Relaxed structures: F-43m InP(100) on F-43m CuI(100)

2 cells of InP(100) on 2 of CuI(100), with [001] along [001]; the film is strained by +1.7% and +1.7% in the plane and −2.0% along its normal. The learned potential PET-MAD placed the film on the substrate, for up to three pairs of terminations. DFT then relaxed up to 6 Å on each side of the interface, with the rest of the substrate held and the rest of the film rigid, and the same atoms of each slab alone.

The interface (14 Cu, 14 I, 16 In and 16 P atoms), relaxed in r2SCAN+rVV10:
60
Lattice="4.2321 4.2321 0 -4.2321 4.2321 0 0 0 56" pbc="T T F"
I -0.122 2.044 7.241
I 0.114 6.284 7.253
Cu 2.108 2.864 8.051
Cu 0.019 4.155 8.735
Cu -0.026 8.394 8.742
I -2.119 4.219 10.341
I 2.112 4.225 10.397
Cu -2.116 2.116 11.865
Cu 2.116 2.116 11.865
I 0 2.116 13.361
I 0 6.348 13.361
Cu 0 0 14.858
Cu 0 4.232 14.858
I -2.116 4.232 16.354
I 2.116 4.232 16.354
Cu -2.116 2.116 17.85
Cu 2.116 2.116 17.85
I 0 2.116 19.346
I 0 6.348 19.346
Cu 0 0 20.843
Cu 0 4.232 20.843
I -2.118 4.232 22.33
I 2.118 4.232 22.33
Cu -2.114 2.116 23.831
Cu -2.115 6.348 23.831
I 0.002 2.191 25.308
I 0.002 6.277 25.308
Cu 0.003 4.235 27.191
In 0.003 0.002 27.356
P -1.933 4.235 28.289
P 1.938 4.235 28.29
In -2.114 2.119 29.76
In 2.119 2.119 29.76
P 0.002 2.112 31.2
P 0.003 6.353 31.2
In -4.23 4.232 32.642
In 0.002 4.232 32.642
P -2.114 4.232 34.083
P 2.118 4.232 34.083
In -2.114 2.116 35.525
In -2.114 6.348 35.525
P 0.002 2.116 36.966
P 0.002 6.348 36.966
In -4.23 4.232 38.408
In 0.002 4.232 38.408
P -2.114 4.232 39.849
P 2.118 4.232 39.849
In -2.114 2.116 41.29
In -2.114 6.348 41.29
P 0.002 2.116 42.732
P 0.002 6.348 42.732
In -4.23 4.232 44.173
In 0.002 4.232 44.173
P -2.108 4.233 45.609
P 2.111 4.232 45.609
In -2.111 2.117 47.066
In -2.112 6.35 47.066
P 0.006 1.857 48.589
P 0.007 6.627 48.591
In -0.004 4.243 48.778

The strained slab of F-43m InP(100) alone (16 In and 16 P atoms), relaxed in r2SCAN+rVV10:
32
Lattice="4.2321 4.2321 0 -4.2321 4.2321 0 0 0 34.56" pbc="T T F"
In -4.227 4.229 6.858
P -1.848 4.23 7.076
P 1.857 4.23 7.074
In -2.113 2.113 8.614
In -2.115 6.347 8.614
P 0.002 2.111 10.076
P 0.002 6.348 10.075
In 0 4.229 11.515
In 0.001 8.461 11.515
P -2.116 4.229 12.956
P 2.117 4.229 12.956
In -2.116 6.345 14.398
In 2.117 6.345 14.398
P 0.001 2.113 15.839
P 0 6.345 15.839
In 0 4.229 17.28
In 0.001 8.461 17.28
P -2.116 4.229 18.722
P 2.117 4.229 18.722
In -2.116 6.345 20.163
In 2.117 6.345 20.163
P 0.001 2.113 21.605
P 0 6.345 21.605
In 0 4.229 23.046
In 0.001 8.461 23.046
P -2.109 4.229 24.482
P 2.11 4.229 24.481
In -2.112 2.113 25.939
In -2.113 6.347 25.939
P 0.005 1.853 27.462
P 0.005 6.624 27.464
In -0.005 4.24 27.651

The interface (14 Cu, 14 I, 16 In and 16 P atoms), relaxed in r2SCAN+rVV10:
60
Lattice="4.2321 4.2321 0 -4.2321 4.2321 0 0 0 60.48" pbc="T T F"
I -0.016 2.108 7.91
Cu -0.004 0.801 10.014
Cu -0.004 3.424 10.009
I -2.119 4.234 11.23
I 2.111 4.23 11.231
Cu -2.106 6.347 12.737
Cu 2.11 6.347 12.733
I 0 2.116 14.236
I 0 6.348 14.236
Cu 0 0 15.733
Cu 0 4.232 15.733
I -2.116 4.232 17.229
I 2.116 4.232 17.229
Cu -2.116 2.116 18.725
Cu 2.116 2.116 18.725
I 0 2.116 20.221
I 0 6.348 20.221
Cu 0 0 21.718
Cu 0 4.232 21.718
I -2.116 4.232 23.214
I 2.116 4.232 23.214
Cu -2.115 2.119 24.707
Cu -2.116 6.345 24.708
I 0 2.118 26.198
I 0 6.351 26.197
Cu 0.281 4.236 27.761
Cu 3.949 4.234 27.763
I -2.117 4.235 28.982
P 2.114 4.235 28.962
In 2.111 2.427 30.669
In 2.111 6.044 30.669
P -0.005 2.119 32.085
P -0.005 6.351 32.085
In -4.22 4.235 33.534
In -0.022 4.236 33.534
P -2.121 4.234 34.977
P 2.111 4.234 34.977
In 2.111 2.118 36.419
In 2.111 6.35 36.419
P -0.005 2.118 37.86
P -0.005 6.35 37.86
In -0.005 4.234 39.302
In 4.227 4.234 39.302
P -2.121 4.234 40.743
P 2.111 4.234 40.743
In 2.111 2.118 42.185
In 2.111 6.35 42.185
P -0.005 2.118 43.626
P -0.005 6.35 43.626
In -0.005 4.234 45.067
In 4.227 4.234 45.067
P -2.121 4.234 46.509
P 2.111 4.234 46.509
In 2.116 2.144 47.946
In 2.116 6.324 47.947
P 0 2.115 49.415
P -0.001 6.351 49.412
In -3.733 4.232 50.781
In -0.499 4.235 50.774
P -2.111 4.232 52.592

The strained slab of F-43m InP(100) alone (16 In and 16 P atoms), relaxed in r2SCAN+rVV10:
32
Lattice="4.2321 4.2321 0 -4.2321 4.2321 0 0 0 38.4" pbc="T T F"
P 2.156 4.234 7.335
In 2.1 2.623 9.142
In 2.1 5.844 9.144
P -0.012 2.119 10.527
P -0.014 6.345 10.526
In -4.22 4.232 11.988
In -0.025 4.232 11.992
P -2.122 4.23 13.434
P 2.11 4.23 13.434
In 2.11 2.114 14.876
In 2.11 6.346 14.876
P -0.006 2.114 16.317
P -0.006 6.346 16.317
In -0.006 4.23 17.759
In 4.226 4.23 17.759
P -2.122 4.23 19.2
P 2.11 4.23 19.2
In 2.11 2.114 20.642
In 2.11 6.346 20.642
P -0.006 2.114 22.083
P -0.006 6.346 22.083
In -0.006 4.23 23.525
In 4.226 4.23 23.525
P -2.122 4.23 24.966
P 2.11 4.23 24.966
In 2.115 2.139 26.403
In 2.115 6.32 26.404
P -0.001 2.111 27.873
P -0.002 6.347 27.87
In -3.734 4.228 29.238
In -0.5 4.231 29.231
P -2.113 4.228 31.049

The interface (14 Cu, 14 I, 16 In and 16 P atoms), relaxed in r2SCAN+rVV10:
60
Lattice="4.2321 4.2321 0 -4.2321 4.2321 0 0 0 57.6" pbc="T T F"
I -0.016 2.108 6.89
Cu -0.004 0.801 8.993
Cu -0.004 3.424 8.989
I -2.119 4.234 10.21
I 2.111 4.23 10.211
Cu -2.106 6.347 11.717
Cu 2.11 6.347 11.713
I 0 2.116 13.216
I 0 6.348 13.216
Cu 0 0 14.712
Cu 0 4.232 14.712
I -2.116 4.232 16.209
I 2.116 4.232 16.209
Cu -2.116 2.116 17.705
Cu 2.116 2.116 17.705
I 0 2.116 19.201
I 0 6.348 19.201
Cu 0 0 20.698
Cu 0 4.232 20.698
I -2.116 4.232 22.194
I 2.116 4.232 22.194
Cu 2.1 2.122 23.69
Cu 2.099 6.342 23.692
I -0.015 2.13 25.171
I -0.017 6.334 25.172
Cu -3.933 4.233 26.582
Cu -0.051 4.231 26.733
In 2.201 4.238 28.04
I -2.08 4.224 28.288
P 2.574 3.087 30.389
P 2.573 5.357 30.395
In 0.466 2.109 31.652
In 0.463 6.337 31.654
P -3.726 4.223 33.123
P 0.364 4.223 33.127
In -1.681 4.222 34.57
In 2.551 4.222 34.57
P -1.681 2.106 36.011
P -1.681 6.338 36.011
In 0.435 2.106 37.453
In 0.435 6.338 37.453
P -3.797 4.222 38.894
P 0.435 4.222 38.894
In -1.681 4.222 40.336
In 2.551 4.222 40.336
P -1.681 2.106 41.777
P -1.681 6.338 41.777
In 0.435 2.106 43.218
In 0.435 6.338 43.218
P -3.797 4.222 44.66
P 0.435 4.222 44.66
In -1.681 4.222 46.102
In 2.551 4.222 46.102
P -1.681 2.112 47.537
P -1.681 6.332 47.537
In 0.437 2.109 48.994
In 0.435 6.342 48.994
P -4.057 4.226 50.517
P 0.714 4.227 50.52
In -1.67 4.217 50.706
